Relaxed structures: Pm-3m YPd3(111) on R-3m Ba3P2O8(0001)

1 cell of YPd3(111) on 1 of Ba3P2O8(0001), with [1-10] along [1-210]; the film is strained by −3.5% and −3.5% in the plane and +2.8% along its normal. The learned potential PET-MAD placed the film on the substrate, for up to three pairs of terminations. DFT then relaxed up to 6 Å on each side of the interface, with the rest of the substrate held and the rest of the film rigid, and the same atoms of each slab alone.

The interface (9 Ba, 24 O, 6 P, 15 Pd and 5 Y atoms), relaxed in r2SCAN+rVV10:
59
Lattice="5.575 0 0 -2.7875 4.8281 0 0 0 44.8" pbc="T T F"
Ba -2.787 4.827 6.615
O 2.78 0.162 7.041
O 1.535 2.341 7.048
O 4.044 2.331 7.05
P 2.786 1.609 7.584
O 2.785 1.602 9.127
Ba 0.001 3.222 9.085
O -2.787 4.827 9.139
P 0 0 10.679
O 0 1.455 11.201
O -1.528 4.101 11.201
O 1.528 4.101 11.201
Ba 2.787 1.609 11.741
Ba 0 3.219 13.467
O 1.26 0.727 14.007
O 4.315 0.727 14.007
O 2.788 3.373 14.007
P 0 0 14.537
O 0 0 16.072
Ba 2.787 1.609 16.088
O 0 3.219 16.104
P 0 3.219 17.638
O -1.26 2.491 18.168
O 1.26 2.491 18.168
O 0 4.673 18.168
Ba 0 0 18.709
Ba 2.787 1.609 20.434
O -0.009 1.763 20.907
O 1.256 3.953 20.906
O -1.27 3.951 21.039
P 0.019 3.208 21.471
O 0.138 3.139 22.997
Ba 5.465 0.061 23.087
O 3.077 1.442 23.202
P 2.716 1.649 24.684
O 1.401 0.948 25.036
O 2.664 3.138 25.038
O 3.825 1.008 25.615
Ba -0.06 3.251 25.586
Y 3.648 1.109 27.987
Pd 0.865 1.101 28.442
Pd 2.264 3.522 28.442
Pd -0.517 3.513 28.52
Pd 2.259 1.91 30.748
Pd -0.558 1.898 30.77
Y -1.937 4.332 30.838
Pd 0.861 4.356 30.77
Pd 2.253 0.304 33.198
Pd 5.04 0.304 33.198
Y 0.859 2.718 33.198
Pd 3.647 2.718 33.198
Pd 0.857 1.099 35.623
Y 3.647 1.111 35.565
Pd -0.549 3.533 35.623
Pd 2.263 3.533 35.623
Pd -0.538 1.917 37.93
Pd 2.252 1.917 37.929
Pd 0.859 4.335 37.929
Y -1.927 4.336 38.192

The strained slab of Pm-3m YPd3(111) alone (15 Pd and 5 Y atoms), relaxed in r2SCAN+rVV10:
20
Lattice="5.575 0 0 -2.7875 4.8281 0 0 0 23.04" pbc="T T F"
Y 3.645 1.102 6.575
Pd 0.859 1.104 6.767
Pd -0.524 3.509 6.767
Pd 2.25 3.513 6.767
Pd -0.544 1.896 9.1
Pd 2.263 1.899 9.101
Y -1.925 4.316 9.13
Pd 0.861 4.331 9.1
Pd 2.257 0.291 11.521
Pd 5.045 0.291 11.521
Y 0.863 2.705 11.521
Pd 3.651 2.705 11.521
Pd 0.862 1.086 13.946
Y 3.651 1.098 13.889
Pd -0.544 3.52 13.946
Pd 2.267 3.52 13.947
Pd -0.534 1.904 16.254
Pd 2.256 1.904 16.252
Pd 0.864 4.322 16.252
Y -1.923 4.323 16.516
